Relaxed structures: KTaO3/SrZr0.75Ge0.25O3 on SrSnO3(001)

Each layer is strained to the substrate's lattice, and an alloy is one ordered cell. In a superlattice, the layers' middles were held while the interfaces relaxed.

Bulk SrZr0.75Ge0.25O3, strained in its (001) plane, started from a⁻a⁻c⁻ tilts (SrZr0.75Ge0.25O3), relaxed in r2SCAN:
{"group": "P-1", "cell": {"a": 5.723, "b": 5.723, "c": 8.102, "alpha": 90.02, "beta": 90.14, "gamma": 90.0}, "sites": [["Ge", "1h", 0.5, 0.5, 0.5], ["O", "2i", 0.0328, 0.0389, 0.2516], ["O", "2i", 0.1931, 0.6921, 0.0054], ["O", "2i", 0.2565, 0.2654, 0.5284], ["O", "2i", 0.266, 0.7442, 0.4949], ["O", "2i", 0.3056, 0.1954, 0.9707], ["O", "2i", 0.478, 0.4652, 0.2635], ["Sr", "2i", 0.0019, 0.5017, 0.7413], ["Sr", "2i", 0.4918, 0.0055, 0.2628], ["Zr", "1a", 0, 0, 0], ["Zr", "1b", 0, 0, 0.5], ["Zr", "1e", 0.5, 0.5, 0]]}

A superlattice of the two layers (3 Ge, 11 K, 72 O, 13 Sr, 11 Ta and 10 Zr atoms), relaxed in r2SCAN:
120
Lattice="5.723 0 0 0 5.723 0 -0.0122 -0.0665 48.168" pbc="T T T"
Ta 5.712 5.712 -0.001
O 0.046 0.041 1.964
K 5.72 2.831 1.984
O 2.815 2.859 2.015
K 2.87 5.682 1.981
O 4.308 4.318 3.948
O 1.438 1.442 3.994
O 4.287 1.446 3.963
Ta 2.858 2.748 3.955
O 1.415 4.315 3.976
Ta 0.004 5.62 3.984
O 5.716 0.009 5.955
K 5.72 2.834 5.964
O 2.868 2.881 5.964
K 2.863 5.693 5.963
Ta 0 0 7.941
O 1.431 1.431 7.941
O 4.292 1.431 7.941
Ta 2.861 2.861 7.941
O 1.431 4.292 7.941
O 4.292 4.292 7.941
O 0 0 9.926
K 2.862 0 9.926
K 0 2.861 9.926
O 2.861 2.862 9.926
Ta 0 0 11.912
O 1.431 1.431 11.912
O 4.292 1.431 11.911
Ta 2.861 2.861 11.912
O 1.431 4.292 11.912
O 4.292 4.292 11.911
O 0 0 13.897
K 2.861 0 13.897
K 0 2.862 13.897
O 2.862 2.861 13.897
Ta -0.001 0.112 15.869
O 1.415 1.416 15.869
O 4.301 1.415 15.881
Ta 2.858 2.973 15.879
O 1.437 4.277 15.87
O 4.278 4.276 15.882
O 0.014 -0.023 17.848
K 2.855 0.065 17.83
K -0.001 2.926 17.848
O 2.833 2.837 17.854
Ta 5.709 0.115 19.827
O 4.286 1.423 19.815
O 4.248 4.322 19.815
O 1.442 1.397 19.895
Ta 2.862 2.985 19.853
O 1.448 4.307 19.881
O 2.931 2.829 21.777
O 5.619 5.682 21.754
Sr 2.849 0.12 21.862
K 5.716 2.921 21.862
O 1.768 4.611 23.792
Zr 0.013 -0.003 23.878
O 3.995 1.128 23.925
O 1.18 1.694 23.85
Zr 2.859 2.865 23.968
O 4.555 4.037 24.172
O 0.213 0.104 25.918
Sr 2.858 -0.017 25.967
Sr 0.029 2.807 26.018
O 2.675 2.769 26.051
O 4.198 4.25 27.731
Zr 0.003 -0.013 27.929
O 4.266 1.515 27.874
Ge 2.866 2.858 27.95
O 1.464 4.187 28.004
O 1.522 1.454 28.146
O 3.066 2.948 29.847
Sr 5.691 2.893 29.847
Sr 2.873 -0.004 29.874
O 5.488 5.524 29.938
O 1.114 1.724 31.728
O 1.757 4.592 31.915
Zr -0.005 -0.026 31.965
O 3.956 1.08 32.015
Zr 2.857 2.836 31.965
O 4.6 3.948 32.202
O 0.222 0.153 34.003
Sr 2.846 -0.044 34.061
O 2.653 2.71 34.1
Sr 0.025 2.783 34.094
O 4.199 4.219 35.786
Zr -0.007 -0.036 36.016
O 4.251 1.485 35.969
Ge 2.855 2.826 36.016
O 1.459 4.166 36.063
O 1.511 1.432 36.245
O 3.056 2.941 37.932
Sr 5.685 2.868 37.938
Sr 2.864 -0.028 37.971
O 5.488 5.499 38.028
O 1.109 1.704 39.837
O 1.754 4.573 40.016
Zr -0.01 -0.047 40.067
O 3.951 1.059 40.119
Zr 2.853 2.817 40.06
O 4.598 3.924 40.301
O 0.207 0.123 42.109
O 2.656 2.701 42.198
Sr 0.016 2.757 42.198
Sr 2.837 5.659 42.164
O 4.188 4.2 43.921
O 4.242 1.458 44.067
Ge 2.841 2.795 44.101
Zr 5.709 5.658 44.121
O 1.439 4.135 44.158
O 1.507 1.399 44.317
O 3.006 2.904 45.994
Sr 5.691 2.804 46.072
Sr 2.855 5.648 46.069
O 5.549 5.56 46.155
O 1.317 1.381 47.884
O 4.255 1.263 48.028
O 1.445 4.334 47.964
Zr 2.849 2.793 48.095
O 4.389 4.19 48.133
